Relaxed structures from a DFT study of the aqueous cleavage of the Ga-O bond of [Ga(OH)3-OSi(OH)3]⁻ (a cluster model of a silicate of Ga) by HCl; 3 further explicit waters, its parts already together

They can include metastable forms and fragments. Learned potentials proposed many of the starting structures.

The reactants' complex (1 Cl, 1 Ga, 13 H, 10 O and 1 Si atoms, charge -1, singlet), relaxed in B3LYP-D4 in a continuum of water:
26
pbc="F F F"
O 2.209 -1.093 0.593
Si 0.819 -1.89 0.941
O 1.136 -3.078 2.043
O 0.343 -2.768 -0.36
O -0.316 -0.904 1.509
Ga -1.168 0.696 1.313
O -2.826 0.567 2.087
O -1.452 1.043 -0.577
O -0.031 2.05 1.867
Cl 0.585 -1.438 -3.149
O 2.177 1.602 0.469
O 0.759 1.447 -1.877
O -2.297 -0.992 -2
H 2.218 -0.102 0.578
H 1.328 -2.795 2.948
H 0.444 -2.354 -1.25
H -3.301 1.411 2.064
H -1.863 0.278 -1.091
H -0.425 2.93 1.77
H -0.595 1.265 -1.081
H 1.41 1.885 1.046
H 2.947 2.122 0.741
H 1.415 1.497 -1.143
H 0.854 0.55 -2.274
H -2.922 -0.748 -2.701
H -1.447 -1.183 -2.466

The products' complex (1 Cl, 1 Ga, 13 H, 10 O and 1 Si atoms, charge -1, singlet), relaxed in B3LYP-D4 in a continuum of water:
26
pbc="F F F"
O 1.647 1.221 0.297
Si 0.972 1.859 -1.048
O -0.646 1.994 -0.875
O 1.604 3.361 -1.26
O 1.4 0.98 -2.357
Ga -1.107 -0.336 2.122
O -1.89 -1.671 -1.476
O -1.956 0.146 0.531
O 0.139 1.017 2.426
Cl -2.562 -0.445 3.812
O 1.94 -1.6 0.324
O -0.32 -1.986 1.805
O 0.779 -1.617 -2.176
H 1.099 1.198 1.144
H -1.144 1.299 -0.358
H 1.436 3.819 -2.097
H -1.947 -1.011 -0.736
H -0.187 -1.658 -1.969
H 0.664 0.86 3.225
H -2.454 -1.311 -2.177
H 1.985 -0.621 0.311
H -2.863 0.458 0.671
H 1.146 -1.786 0.889
H -0.103 -2.449 2.628
H 1.148 0.013 -2.358
H 1.219 -1.737 -1.298

An intermediate (1 Cl, 1 Ga, 13 H, 10 O and 1 Si atoms, charge -1, singlet), relaxed in B3LYP-D4 in a continuum of water:
26
pbc="F F F"
O 0.088 -2.051 0.126
Si 0.734 -1.497 1.541
O 0.628 -2.64 2.726
O 2.348 -1.354 1.336
O -0.008 -0.144 2.001
Ga -0.467 1.501 1.322
O 1.106 -0.789 -2.188
O 1.067 2.271 0.62
O -1.791 1.285 0.019
Cl -1.291 2.74 2.987
O -2.455 -1.303 -0.284
O 2.843 0.561 -0.496
O -0.742 1.249 -2.48
H -0.872 -1.84 -0.037
H -0.255 -2.855 3.061
H 2.631 -0.66 0.679
H 0.758 -1.304 -1.427
H 0.877 3.076 0.115
H -2.525 1.911 0.114
H -2.294 -0.325 -0.192
H -2.721 -1.431 -1.207
H 0.429 -0.087 -2.337
H 2.314 0.127 -1.207
H 2.225 1.245 -0.126
H -1.162 1.293 -1.581
H -1.465 1.021 -3.083

An intermediate (1 Cl, 1 Ga, 13 H, 10 O and 1 Si atoms, charge -1, singlet), relaxed in B3LYP-D4 in a continuum of water:
26
pbc="F F F"
O -0.722 2.778 -0.415
Si -0.203 1.653 -1.469
O -0.825 1.849 -2.972
O 1.402 1.706 -1.732
O -0.675 0.217 -0.799
Ga -1.104 -0.378 1.331
O 2.625 1.123 0.573
O -2.061 -1.745 0.489
O -1.832 1.343 1.436
Cl -1.566 -1.015 3.562
O 1.843 -2.349 -0.281
O 0.765 -0.577 1.466
O -0.539 -2.259 -1.692
H -1.184 2.37 0.384
H -1.787 1.917 -3.061
H 1.952 1.53 -0.919
H 1.927 0.526 0.964
H -1.157 -2.334 -0.922
H -1.951 1.613 2.358
H 2.656 1.897 1.155
H 1.48 -1.692 0.372
H -2.377 -2.38 1.148
H 2.554 -1.876 -0.739
H 0.993 -0.861 2.365
H -0.565 -0.639 -1.31
H 0.35 -2.419 -1.294
